Relaxed crystal structures

Rh6ZnIn5 (Cmmm), relaxed in r2SCAN:
{"group": "Cmmm", "cell": {"a": 4.483, "b": 13.445, "c": 6.343}, "sites": [["Rh", "4k", 0, 0, 0.2459], ["Rh", "8n", 0, 0.3354, 0.2463], ["Zn", "2b", 0.5, 0, 0], ["In", "2c", 0.5, 0, 0.5], ["In", "4i", 0, 0.1644, 0], ["In", "4j", 0, 0.1673, 0.5]]}

WRh2Zn (P4/mmm), relaxed in r2SCAN:
{"group": "P4/mmm", "cell": {"a": 2.813, "c": 7.073}, "sites": [["W", "1a", 0, 0, 0], ["Rh", "2h", 0.5, 0.5, 0.2568], ["Zn", "1b", 0, 0, 0.5]]}

WRh2Zn (I4/mmm), relaxed in r2SCAN:
{"group": "I4/mmm", "cell": {"a": 3.926, "c": 7.282}, "sites": [["W", "2a", 0, 0, 0], ["Zn", "2b", 0, 0, 0.5], ["Rh", "4d", 0, 0.5, 0.25]]}

Rh3ZnAl2 (P4/mmm), relaxed in r2SCAN:
{"group": "P4/mmm", "cell": {"a": 2.975, "c": 8.951}, "sites": [["Rh", "1a", 0, 0, 0], ["Rh", "2g", 0, 0, 0.3285], ["Zn", "1d", 0.5, 0.5, 0.5], ["Al", "2h", 0.5, 0.5, 0.1696]]}

Rh2Be2Zn (P4/mbm), relaxed in r2SCAN:
{"group": "P4/mbm", "cell": {"a": 6.165, "c": 2.909}, "sites": [["Rh", "4g", 0.1673, 0.6673, 0], ["Be", "4h", 0.3743, 0.8743, 0.5], ["Zn", "2b", 0, 0, 0.5]]}

Rh2Be2Zn (I4/mmm), relaxed in r2SCAN:
{"group": "I4/mmm", "cell": {"a": 2.863, "c": 13.69}, "sites": [["Zn", "2a", 0, 0, 0], ["Rh", "4e", 0, 0, 0.379], ["Be", "4e", 0, 0, 0.2067]]}

Rh6In5Ga (Cmmm), relaxed in r2SCAN:
{"group": "Cmmm", "cell": {"a": 4.503, "b": 13.511, "c": 6.308}, "sites": [["Rh", "4k", 0, 0, 0.2393], ["Rh", "8n", 0, 0.3391, 0.2445], ["Ga", "2b", 0.5, 0, 0], ["In", "2c", 0.5, 0, 0.5], ["In", "4i", 0, 0.1679, 0], ["In", "4j", 0, 0.1676, 0.5]]}
